Relaxed structures from a DFT study of interstitial Zn at the Ga core of the 30° Shockley partial in GaAs (F-43m)

They can include metastable forms and reference structures, such as a clean host or a free molecule. Learned potentials proposed many of the starting structures, and made any amorphous part.

The host after the guest has left (288 As and 288 Ga atoms), relaxed in r2SCAN:
576
Lattice="21.4436 -19.6645 0.9696 20.3312 19.6645 -0.8532 0 0 16.0337" pbc="T T T"
As 12.492 9.41 -0.35
Ga 28.725 10.213 -0.276
As 17.193 6.135 -0.176
Ga 26.459 6.936 -0.189
As 19.486 9.396 -0.158
As 26.425 9.387 -0.202
Ga 14.827 10.219 -0.23
Ga 21.802 10.209 -0.152
As 14.851 12.679 -0.202
As 21.916 2.852 -0.058
Ga 17.26 3.685 -0.109
Ga 24.221 3.667 -0.074
As 24.153 6.12 -0.14
Ga 19.514 6.944 -0.143
As 21.802 12.664 -0.12
Ga 17.183 13.488 -0.129
Ga 24.112 13.479 -0.147
As 24.134 15.934 -0.074
As 17.248 15.944 -0.041
Ga 19.578 16.78 -0.019
As 12.967 -0.456 0.149
As 19.737 -0.412 0.079
Ga 15.212 0.415 0.062
Ga 22.046 0.401 0.07
As 17.563 -3.682 0.219
Ga 19.868 -2.864 0.189
Ga 12.985 -2.917 0.293
Ga 26.866 -2.871 0.271
As 29.299 -6.931 0.414
As 31.661 -3.583 0.424
Ga 10.727 -6.306 0.474
Ga 31.633 -6.072 0.509
As 10.755 -3.896 0.48
As 8.392 -7.014 0.601
Ga 6.096 -2.898 0.723
Ga 34.044 -2.861 0.858
As 6.136 -0.424 0.861
Ga 3.898 0.446 0.967
As 41.218 -0.42 1.101
Ga 38.927 0.418 1.178
As 4.216 2.887 1.206
As 34.434 -0.452 1.336
Ga 6.578 3.689 1.271
Ga 32.29 0.651 1.359
As 6.634 6.146 1.375
Ga 34.541 3.754 1.526
As 34.539 6.196 1.547
Ga 8.979 6.933 1.564
Ga 11.325 10.261 1.627
As 11.425 2.811 1.689
As 32.235 3.04 1.731
As 13.687 6.133 1.729
Ga 29.911 6.984 1.716
As 29.893 9.428 1.709
As 9.579 -0.62 1.768
Ga 13.741 3.677 1.805
As 27.623 6.13 1.805
Ga 16.015 6.95 1.812
As 15.998 9.406 1.79
As 22.959 9.391 1.848
Ga 18.323 10.215 1.843
Ga 25.268 10.203 1.811
As 25.26 12.654 1.839
As 18.432 2.859 1.919
As 25.389 2.852 1.932
Ga 20.745 3.673 1.932
Ga 27.687 3.673 1.885
As 20.678 6.125 1.87
Ga 22.991 6.938 1.863
As 18.337 12.671 1.877
Ga 20.656 13.489 1.896
As 20.707 15.944 1.978
Ga 23.022 16.776 1.96
As 16.278 -0.413 2.12
As 23.24 -0.416 2.079
As 30.197 -0.371 2.055
Ga 11.762 0.398 2.082
Ga 18.576 0.41 2.078
Ga 25.551 0.402 2.085
As 18.726 -16.783 2.217
Ga 21.039 -15.955 2.178
As 21.046 -3.681 2.2
Ga 16.408 -2.866 2.223
Ga 23.36 -2.867 2.21
As 21.105 -13.499 2.256
Ga 16.507 -12.661 2.319
Ga 23.425 -12.68 2.266
As 16.505 -10.212 2.34
As 23.452 -10.222 2.295
Ga 18.813 -9.4 2.297
Ga 25.777 -9.405 2.341
As 18.791 -6.948 2.28
As 25.776 -6.946 2.316
Ga 21.103 -6.133 2.266
As 14.115 -3.703 2.312
As 28.082 -3.656 2.307
Ga 14.155 -6.157 2.357
Ga 28.104 -6.118 2.393
Ga 9.553 -3.009 2.412
Ga 30.426 -2.817 2.38
As 30.447 -10.256 2.493
Ga 11.875 -9.439 2.473
As 11.86 -6.996 2.499
As 32.787 -6.928 2.556
Ga 7.231 -6.2 2.617
As 7.248 -3.755 2.672
Ga 35.132 -6.152 2.768
Ga 7.489 0.416 2.751
As 35.185 -3.703 2.87
Ga 37.534 -2.886 2.941
As 2.832 -0.423 2.976
Ga 0.549 0.422 3.037
As 37.783 -0.432 3.163
As 7.793 2.829 3.264
Ga 35.504 0.382 3.424
As 35.618 2.878 3.505
Ga 10.167 3.589 3.615
As 10.161 6.074 3.601
Ga 33.375 6.99 3.574
As 31.071 6.195 3.692
Ga 12.49 6.935 3.707
As 12.491 9.409 3.657
Ga 28.732 10.232 3.723
Ga 31.131 3.753 3.848
As 17.188 6.129 3.833
Ga 26.462 6.947 3.813
As 19.487 9.396 3.85
As 26.43 9.4 3.802
Ga 14.824 10.222 3.784
As 14.845 12.682 3.812
As 14.926 2.857 3.853
As 21.916 2.854 3.944
As 28.85 2.872 3.874
Ga 17.252 3.675 3.903
Ga 24.22 3.673 3.925
As 24.156 6.126 3.863
Ga 19.511 6.941 3.866
Ga 21.805 10.212 3.857
As 21.814 12.669 3.888
Ga 17.175 13.492 3.884
Ga 24.127 13.489 3.861
As 24.178 15.948 3.933
As 17.23 15.945 3.974
Ga 19.558 16.774 3.996
As 19.763 -0.417 4.073
As 26.764 -0.397 4.089
Ga 15.057 0.413 4.094
Ga 22.055 0.403 4.056
As 22.182 -16.781 4.175
Ga 17.57 -15.954 4.245
Ga 24.51 -15.951 4.187
As 17.576 -3.688 4.224
As 24.545 -3.679 4.229
Ga 19.878 -2.868 4.193
As 12.732 -0.433 4.204
Ga 29.11 0.423 4.161
As 17.643 -13.496 4.307
As 24.582 -13.496 4.273
Ga 19.95 -12.676 4.27
Ga 26.913 -12.682 4.338
As 19.968 -10.22 4.297
Ga 22.284 -9.403 4.296
As 15.326 -6.962 4.345
As 22.271 -6.948 4.278
Ga 17.63 -6.14 4.286
Ga 24.593 -6.134 4.304
Ga 12.94 -2.882 4.305
Ga 26.867 -2.848 4.277
As 13.047 -10.239 4.44
As 26.948 -10.222 4.359
Ga 15.347 -9.411 4.357
As 29.296 -6.93 4.422
As 31.668 -3.565 4.449
Ga 29.281 -9.4 4.468
Ga 10.67 -6.139 4.491
Ga 31.618 -6.036 4.517
As 10.636 -3.659 4.504
As 8.381 -6.987 4.607
Ga 6.167 -2.902 4.726
Ga 34.05 -2.692 4.84
As 6.411 -0.437 4.822
Ga 4.082 0.417 4.944
As 41.163 -0.428 5.132
As 33.943 -0.258 5.139
Ga 38.879 0.408 5.201
As 4.245 2.874 5.206
Ga 6.593 3.679 5.265
As 6.644 6.14 5.371
Ga 34.381 3.756 5.5
As 34.525 6.198 5.551
Ga 8.984 6.934 5.565
Ga 11.325 10.265 5.632
As 32.232 2.674 5.675
As 11.385 2.788 5.72
As 13.676 6.116 5.742
Ga 29.909 7.006 5.697
As 29.889 9.443 5.709
Ga 13.723 3.653 5.823
As 27.619 6.142 5.806
Ga 16.008 6.939 5.822
As 15.995 9.398 5.798
Ga 25.268 10.199 5.818
As 18.437 2.859 5.924
As 25.374 2.855 5.93
Ga 20.748 3.672 5.935
Ga 27.67 3.685 5.859
As 20.681 6.124 5.876
Ga 22.993 6.935 5.867
As 22.959 9.388 5.856
Ga 18.322 10.211 5.851
As 25.256 12.648 5.852
As 18.339 12.668 5.882
Ga 20.659 13.488 5.901
Ga 25.501 0.398 6.035
As 20.713 15.944 5.978
Ga 23.029 16.781 5.955
As 16.302 -0.419 6.069
As 23.204 -0.421 6.074
As 30.471 -0.242 6.105
Ga 18.593 0.41 6.051
As 18.72 -16.789 6.222
Ga 21.029 -15.954 6.19
As 21.041 -3.684 6.212
Ga 16.41 -2.871 6.217
Ga 23.352 -2.871 6.21
As 21.1 -13.499 6.265
Ga 16.492 -12.665 6.323
Ga 23.417 -12.676 6.276
As 23.446 -10.222 6.304
Ga 18.809 -9.401 6.306
Ga 25.771 -9.407 6.35
As 25.77 -6.951 6.324
As 18.787 -6.949 6.293
Ga 21.099 -6.137 6.275
As 14.118 -3.706 6.29
As 28.074 -3.663 6.303
Ga 30.361 -2.674 6.324
Ga 11.626 0.387 6.279
As 16.502 -10.214 6.352
Ga 11.874 -9.44 6.443
As 11.864 -6.999 6.44
Ga 14.16 -6.159 6.35
Ga 28.095 -6.117 6.394
As 30.449 -10.255 6.497
As 32.784 -6.927 6.551
Ga 7.227 -6.214 6.64
Ga 9.523 -3.007 6.63
As 7.225 -3.773 6.719
Ga 35.118 -6.119 6.766
As 35.161 -3.66 6.843
Ga 37.508 -2.865 6.948
As 2.864 -0.416 6.922
Ga 0.571 0.42 7
Ga 7.351 0.436 6.95
Ga 35.293 0.427 7.096
As 37.632 -0.403 7.153
As 9.517 -0.614 7.261
As 7.757 2.856 7.292
As 35.583 2.884 7.437
Ga 31.094 3.76 7.519
Ga 10.147 3.607 7.637
As 10.153 6.086 7.612
Ga 33.358 7.008 7.559
As 31.055 6.205 7.677
Ga 12.488 6.938 7.715
As 12.492 9.411 7.662
Ga 28.726 10.215 7.734
Ga 28.914 0.387 7.822
As 28.825 2.868 7.845
As 17.195 6.134 7.841
Ga 26.458 6.943 7.813
As 26.425 9.392 7.813
Ga 14.824 10.229 7.787
As 14.844 12.693 7.805
As 14.948 2.854 7.86
Ga 17.262 3.683 7.908
Ga 24.213 3.667 7.925
As 24.153 6.121 7.872
Ga 19.516 6.942 7.873
As 19.488 9.395 7.858
Ga 21.805 10.207 7.865
As 21.805 12.661 7.897
Ga 17.178 13.497 7.884
Ga 24.115 13.477 7.87
As 24.138 15.931 7.943
As 21.91 2.851 7.955
As 17.239 15.954 7.962
Ga 19.57 16.784 7.996
As 19.73 -0.414 8.089
As 26.632 -0.42 8.061
Ga 15.215 0.415 8.079
Ga 22.036 0.4 8.066
As 22.189 -16.784 8.175
Ga 17.552 -15.965 8.233
Ga 24.517 -15.954 8.187
As 17.562 -3.682 8.235
As 24.528 -3.693 8.237
Ga 19.867 -2.865 8.202
As 12.97 -0.455 8.166
As 17.632 -13.506 8.307
As 24.584 -13.5 8.273
Ga 19.94 -12.684 8.276
Ga 26.918 -12.694 8.34
As 19.963 -10.228 8.305
Ga 22.278 -9.411 8.305
As 22.264 -6.958 8.286
Ga 17.619 -6.135 8.295
Ga 24.583 -6.145 8.309
Ga 12.987 -2.916 8.311
Ga 26.844 -2.864 8.252
As 26.948 -10.231 8.364
Ga 15.335 -9.405 8.362
As 15.312 -6.954 8.357
As 29.291 -6.938 8.424
As 31.625 -3.589 8.399
As 13.025 -10.209 8.452
Ga 29.28 -9.409 8.474
Ga 10.729 -6.305 8.492
Ga 31.618 -6.063 8.517
As 10.757 -3.896 8.499
As 8.393 -7.013 8.617
Ga 6.1 -2.9 8.74
Ga 33.975 -2.833 8.849
As 6.142 -0.426 8.879
Ga 3.905 0.444 8.983
As 41.171 -0.414 9.11
Ga 38.859 0.414 9.145
As 34.203 -0.378 9.204
As 4.22 2.886 9.223
Ga 6.581 3.689 9.288
As 6.635 6.146 9.391
Ga 34.493 3.74 9.47
As 34.52 6.185 9.539
As 32.16 3.059 9.603
Ga 8.98 6.932 9.58
Ga 11.327 10.254 9.641
As 11.427 2.811 9.706
As 13.688 6.133 9.745
Ga 29.905 6.992 9.692
As 29.89 9.433 9.724
As 9.582 -0.62 9.787
Ga 13.743 3.677 9.822
Ga 27.668 3.688 9.829
As 27.616 6.141 9.814
Ga 16.017 6.949 9.828
As 15.999 9.405 9.802
Ga 25.27 10.201 9.828
As 29.979 -0.435 9.917
Ga 32.123 0.664 9.895
As 18.434 2.858 9.937
As 25.375 2.857 9.939
Ga 20.747 3.67 9.949
As 20.68 6.123 9.887
Ga 22.993 6.935 9.876
As 22.961 9.388 9.865
Ga 18.325 10.215 9.857
As 18.338 12.671 9.886
As 25.262 12.653 9.857
Ga 20.658 13.488 9.909
Ga 25.491 0.405 10.049
As 20.709 15.945 9.986
Ga 23.024 16.776 9.973
As 16.282 -0.414 10.139
As 23.2 -0.423 10.088
Ga 11.766 0.398 10.099
Ga 18.582 0.409 10.095
As 18.711 -16.79 10.213
Ga 21.029 -15.961 10.19
As 21.038 -3.687 10.218
Ga 16.41 -2.866 10.241
Ga 23.35 -2.874 10.219
As 21.098 -13.505 10.269
Ga 16.492 -12.67 10.321
Ga 23.419 -12.686 10.282
As 23.445 -10.229 10.311
Ga 18.806 -9.406 10.311
As 18.785 -6.953 10.297
As 25.763 -6.959 10.33
Ga 21.097 -6.139 10.282
As 14.117 -3.702 10.33
As 28.044 -3.682 10.305
Ga 30.37 -2.84 10.332
As 16.498 -10.22 10.353
Ga 25.77 -9.416 10.355
Ga 14.155 -6.157 10.374
Ga 28.089 -6.139 10.4
Ga 9.556 -3.009 10.43
As 30.447 -10.257 10.508
Ga 11.874 -9.439 10.488
As 11.86 -6.996 10.52
As 32.789 -6.935 10.556
Ga 7.233 -6.201 10.634
As 7.25 -3.756 10.69
Ga 35.127 -6.142 10.774
Ga 7.492 0.415 10.768
As 35.172 -3.676 10.852
Ga 37.532 -2.891 10.948
As 2.825 -0.423 10.985
Ga 0.54 0.422 11.031
As 37.735 -0.432 11.165
Ga 35.452 0.405 11.23
As 7.795 2.829 11.281
As 35.594 2.875 11.461
Ga 10.169 3.588 11.632
Ga 31.045 3.817 11.649
As 10.162 6.073 11.618
Ga 33.385 6.978 11.57
As 31.058 6.238 11.704
Ga 12.491 6.932 11.724
As 12.493 9.406 11.673
Ga 28.732 10.23 11.74
As 17.19 6.128 11.849
Ga 26.461 6.945 11.826
As 26.431 9.398 11.824
Ga 14.826 10.219 11.794
As 14.849 12.681 11.815
Ga 28.895 0.431 11.92
As 14.927 2.856 11.871
As 28.806 2.885 11.857
Ga 17.254 3.673 11.921
Ga 24.222 3.673 11.938
As 24.156 6.126 11.883
Ga 19.512 6.94 11.883
As 19.488 9.396 11.865
Ga 21.806 10.211 11.873
As 21.814 12.668 11.903
Ga 17.182 13.484 11.894
Ga 24.128 13.488 11.877
As 24.178 15.948 11.948
As 21.919 2.854 11.966
As 17.239 15.94 11.975
Ga 19.566 16.774 12.004
As 19.763 -0.418 12.098
As 26.633 -0.425 12.09
Ga 15.061 0.412 12.113
Ga 22.055 0.403 12.082
As 22.18 -16.782 12.185
Ga 17.576 -15.962 12.237
Ga 24.509 -15.952 12.201
As 17.576 -3.691 12.243
As 24.531 -3.691 12.249
Ga 19.878 -2.87 12.213
As 12.735 -0.433 12.222
As 17.63 -13.504 12.312
As 24.581 -13.497 12.288
Ga 19.944 -12.684 12.282
As 19.961 -10.227 12.312
Ga 22.279 -9.411 12.312
As 22.264 -6.955 12.295
Ga 17.628 -6.143 12.303
Ga 24.586 -6.146 12.32
Ga 12.94 -2.882 12.323
Ga 26.851 -2.874 12.278
Ga 26.913 -12.685 12.354
As 26.947 -10.224 12.374
Ga 15.347 -9.416 12.371
As 15.325 -6.966 12.363
As 29.292 -6.937 12.434
As 31.638 -3.597 12.428
Ga 32.246 0.699 12.356
As 13.047 -10.249 12.458
Ga 29.282 -9.41 12.484
Ga 10.67 -6.14 12.51
Ga 31.625 -6.085 12.526
As 10.636 -3.66 12.523
As 8.382 -6.988 12.627
Ga 6.167 -2.902 12.742
As 6.408 -0.437 12.836
Ga 34.004 -2.867 12.87
Ga 4.08 0.418 12.953
As 41.163 -0.425 13.128
Ga 38.887 0.425 13.182
As 4.244 2.875 13.22
As 34.279 -0.412 13.337
Ga 6.593 3.679 13.281
As 6.644 6.14 13.388
Ga 34.532 3.74 13.511
As 34.525 6.182 13.566
Ga 8.985 6.931 13.582
As 11.384 2.787 13.737
As 32.212 2.979 13.676
Ga 29.895 7.007 13.721
As 29.888 9.442 13.731
Ga 11.328 10.254 13.65
Ga 13.722 3.652 13.84
As 13.676 6.115 13.759
As 27.616 6.135 13.829
Ga 16.008 6.938 13.837
As 15.996 9.397 13.811
Ga 25.267 10.197 13.838
As 18.439 2.859 13.944
Ga 27.672 3.681 13.883
As 20.681 6.124 13.895
Ga 22.993 6.935 13.887
As 22.958 9.388 13.874
Ga 18.323 10.209 13.866
As 25.255 12.648 13.871
As 18.34 12.666 13.897
Ga 20.66 13.488 13.915
As 30.133 -0.39 13.962
As 25.378 2.856 13.956
Ga 20.751 3.672 13.957
As 20.713 15.945 13.991
Ga 23.029 16.782 13.969
As 16.303 -0.419 14.089
As 23.206 -0.422 14.11
Ga 18.596 0.41 14.075
Ga 25.499 0.406 14.088
As 18.715 -16.781 14.228
Ga 21.033 -15.952 14.199
As 21.042 -3.686 14.232
Ga 16.41 -2.872 14.235
Ga 23.355 -2.874 14.236
As 21.1 -13.497 14.278
Ga 16.501 -12.674 14.338
Ga 23.42 -12.674 14.291
As 23.448 -10.219 14.32
Ga 18.808 -9.407 14.324
As 18.785 -6.953 14.311
As 25.774 -6.947 14.341
Ga 21.098 -6.139 14.294
As 14.118 -3.708 14.308
As 28.067 -3.663 14.325
Ga 11.624 0.386 14.295
As 16.498 -10.222 14.369
Ga 25.776 -9.406 14.367
Ga 14.16 -6.161 14.368
Ga 28.105 -6.128 14.415
Ga 30.405 -2.839 14.374
As 30.449 -10.257 14.515
Ga 11.878 -9.448 14.461
As 11.864 -7.005 14.458
As 32.792 -6.934 14.571
Ga 9.521 -3.007 14.647
Ga 7.226 -6.214 14.658
As 7.223 -3.773 14.737
Ga 35.136 -6.158 14.786
As 35.19 -3.695 14.872
As 2.863 -0.414 14.932
Ga 32.195 0.679 14.932
Ga 37.546 -2.895 14.963
Ga 0.572 0.425 15.007
Ga 7.346 0.436 14.966
As 37.778 -0.436 15.181
As 9.513 -0.613 15.276
As 7.755 2.855 15.309
Ga 35.526 0.43 15.372
As 35.618 2.893 15.502
As 10.153 6.085 15.629
Ga 33.385 6.999 15.599
Ga 10.146 3.606 15.654
As 31.065 6.231 15.704
Ga 12.487 6.937 15.733
Ga 31.066 3.806 15.787
As 14.947 2.854 15.877
As 28.827 2.864 15.89
As 26.677 -0.424 16.1
Ga 28.965 0.404 16.06
As 22.187 -16.78 16.188
Ga 24.517 -15.953 16.2
Ga 17.596 -15.954 16.264
As 17.64 -13.498 16.33
As 24.585 -13.497 16.289
Ga 19.952 -12.679 16.295
As 19.968 -10.224 16.323
Ga 22.284 -9.407 16.323
As 22.271 -6.952 16.304
Ga 17.62 -6.136 16.313
Ga 24.592 -6.14 16.331
As 24.543 -3.686 16.259
Ga 26.92 -12.692 16.356
As 26.951 -10.226 16.382
Ga 15.34 -9.407 16.382
As 15.313 -6.956 16.374
As 13.031 -10.217 16.469
Ga 29.285 -9.407 16.494
